Relaxed structures from a DFT study of the reaction RhCp(CO)2* + O* → Rh(CO)2* + cyclo[CH(O)CHCHCHCH]* on Rh(111) precovered with 10.2 O per nm²

They can include metastable forms and reference structures, such as a clean host or a free molecule. Learned potentials proposed many of the starting structures, and made any amorphous part.

A slab (O16Rh100), relaxed in rev-vdW-DF2 with the first 50 atoms held:
116
Lattice="13.4753 0 0 -6.7377 11.67 0 0 0 25" pbc="T T F"
Rh 0 1.556 6
Rh 2.695 1.556 6
Rh 5.39 1.556 6
Rh 8.085 1.556 6
Rh 10.78 1.556 6
Rh -1.347 3.89 6
Rh 1.348 3.89 6
Rh 4.043 3.89 6
Rh 6.738 3.89 6
Rh 9.433 3.89 6
Rh -2.695 6.224 6
Rh 0 6.224 6
Rh 2.695 6.224 6
Rh 5.39 6.224 6
Rh 8.085 6.224 6
Rh -4.043 8.558 6
Rh -1.347 8.558 6
Rh 1.348 8.558 6
Rh 4.043 8.558 6
Rh 6.738 8.558 6
Rh -5.39 10.892 6
Rh -2.695 10.892 6
Rh 0 10.892 6
Rh 2.695 10.892 6
Rh 5.39 10.892 6
Rh 1.348 0.778 8.2
Rh 4.043 0.778 8.2
Rh 6.738 0.778 8.2
Rh 9.433 0.778 8.2
Rh 12.128 0.778 8.2
Rh 0 3.112 8.2
Rh 2.695 3.112 8.2
Rh 5.39 3.112 8.2
Rh 8.085 3.112 8.2
Rh 10.78 3.112 8.2
Rh -1.347 5.446 8.2
Rh 1.348 5.446 8.2
Rh 4.043 5.446 8.2
Rh 6.738 5.446 8.2
Rh 9.433 5.446 8.2
Rh -2.695 7.78 8.2
Rh 0 7.78 8.2
Rh 2.695 7.78 8.2
Rh 5.39 7.78 8.2
Rh 8.085 7.78 8.2
Rh -4.043 10.114 8.2
Rh -1.347 10.114 8.2
Rh 1.348 10.114 8.2
Rh 4.043 10.114 8.2
Rh 6.738 10.114 8.2
Rh 8.084 4.649 10.345
Rh -5.389 9.333 10.324
Rh -0.004 0.007 10.368
Rh 2.699 0.007 10.367
Rh 5.394 0.013 10.362
Rh 10.776 0.012 10.36
Rh -1.352 2.344 10.377
Rh 1.346 2.332 10.387
Rh 4.046 2.344 10.378
Rh 6.741 2.334 10.406
Rh 9.426 2.333 10.408
Rh 0.001 4.667 10.392
Rh 2.694 4.668 10.392
Rh 5.39 4.661 10.361
Rh 10.78 4.66 10.363
Rh -1.346 7.011 10.368
Rh 1.347 6.991 10.377
Rh 4.04 7.011 10.367
Rh 6.739 6.985 10.352
Rh 9.431 6.985 10.351
Rh -2.687 9.344 10.369
Rh 0.013 9.345 10.376
Rh 2.682 9.344 10.375
Rh 5.38 9.343 10.368
Rh 1.347 11.659 10.376
Rh -2.769 6.304 12.539
Rh 5.461 6.304 12.535
Rh -4.096 8.531 12.507
Rh 6.789 8.532 12.508
Rh -5.394 10.814 12.505
Rh 0.036 1.486 12.613
Rh 2.655 1.485 12.611
Rh 8.083 1.548 12.619
Rh 6.816 3.932 12.63
Rh 9.352 3.932 12.632
Rh 8.084 6.282 12.569
Rh -1.429 8.572 12.599
Rh 4.124 8.571 12.601
Rh -2.779 10.833 12.634
Rh 5.471 10.835 12.634
Rh 1.345 3.887 12.697
Rh -0.034 6.27 12.747
Rh 2.727 6.27 12.747
Rh 1.348 8.643 12.651
Rh 0 10.858 12.669
Rh 2.693 10.856 12.671
Rh 5.364 1.524 12.811
Rh 10.801 1.522 12.812
Rh -1.43 3.918 12.776
Rh 4.123 3.921 12.776
O 0.002 3.03 13.836
O 2.69 3.031 13.834
O -0.049 7.896 13.848
O 2.742 7.896 13.849
O 3.889 0.671 13.891
O 6.803 0.736 13.888
O 9.36 0.735 13.887
O 12.276 0.672 13.892
O 5.533 3.168 13.904
O 10.634 3.167 13.905
O 8.082 4.853 13.911
O 1.347 5.45 13.876
O -1.55 5.587 13.863
O 4.243 5.588 13.863
O -1.445 10.07 13.857
O 4.137 10.07 13.856
